Relaxed crystal structures

Ba2La2Co4O11 (Pmmm), relaxed in r2SCAN:
{"group": "Pmmm", "cell": {"a": 4.056, "b": 7.621, "c": 7.792}, "sites": [["Ba", "2q", 0, 0, 0.254], ["La", "2r", 0, 0.5, 0.2367], ["Co", "2o", 0.5, 0.2501, 0], ["Co", "2p", 0.5, 0.2501, 0.5], ["O", "1b", 0.5, 0, 0], ["O", "1d", 0.5, 0, 0.5], ["O", "1f", 0.5, 0.5, 0], ["O", "2m", 0, 0.2639, 0], ["O", "2n", 0, 0.2967, 0.5], ["O", "4v", 0.5, 0.2899, 0.2669]]}

BaCoO2 (C2/c), relaxed in r2SCAN:
{"group": "C2/c", "cell": {"a": 10.002, "b": 5.835, "c": 9.833, "beta": 112.72}, "sites": [["Ba", "4d", 0.25, 0.75, 0], ["Ba", "4e", 0, 0.7469, 0.25], ["Co", "8f", 0.1258, 0.2002, 0.1551], ["O", "4a", 0, 0, 0], ["O", "4e", 0, 0.2989, 0.25], ["O", "8f", 0.2477, 0.4606, 0.2037]]}

Ba2La2Co4O11 (P4/mmm), relaxed in r2SCAN:
{"group": "P4/mmm", "cell": {"a": 5.624, "c": 7.56}, "sites": [["Ba", "2f", 0, 0.5, 0], ["La", "2e", 0, 0.5, 0.5], ["Co", "2g", 0, 0, 0.256], ["Co", "2h", 0.5, 0.5, 0.2474], ["O", "1a", 0, 0, 0], ["O", "1c", 0.5, 0.5, 0], ["O", "1b", 0, 0, 0.5], ["O", "8r", 0.2646, 0.2646, 0.2855]]}

Ba2La2Co4O11 (Cmmm), relaxed in r2SCAN:
{"group": "Cmmm", "cell": {"a": 7.791, "b": 8.168, "c": 7.6}, "sites": [["Ba", "4e", 0.25, 0.25, 0], ["La", "4f", 0.25, 0.25, 0.5], ["Co", "4k", 0, 0, 0.2458], ["Co", "4l", 0, 0.5, 0.2566], ["O", "2a", 0, 0, 0], ["O", "2b", 0.5, 0, 0], ["O", "2c", 0.5, 0, 0.5], ["O", "8n", 0, 0.2479, 0.2797], ["O", "8o", 0.2319, 0, 0.292]]}

Ba2La2Co4O11 (Cmmm), relaxed in r2SCAN+U:
{"group": "Cmmm", "cell": {"a": 7.882, "b": 7.997, "c": 7.719}, "sites": [["Ba", "4e", 0.25, 0.25, 0], ["La", "4f", 0.25, 0.25, 0.5], ["Co", "4k", 0, 0, 0.2466], ["Co", "4l", 0, 0.5, 0.2558], ["O", "2a", 0, 0, 0], ["O", "2b", 0.5, 0, 0], ["O", "2c", 0.5, 0, 0.5], ["O", "8n", 0, 0.2453, 0.2827], ["O", "8o", 0.2266, 0, 0.292]]}
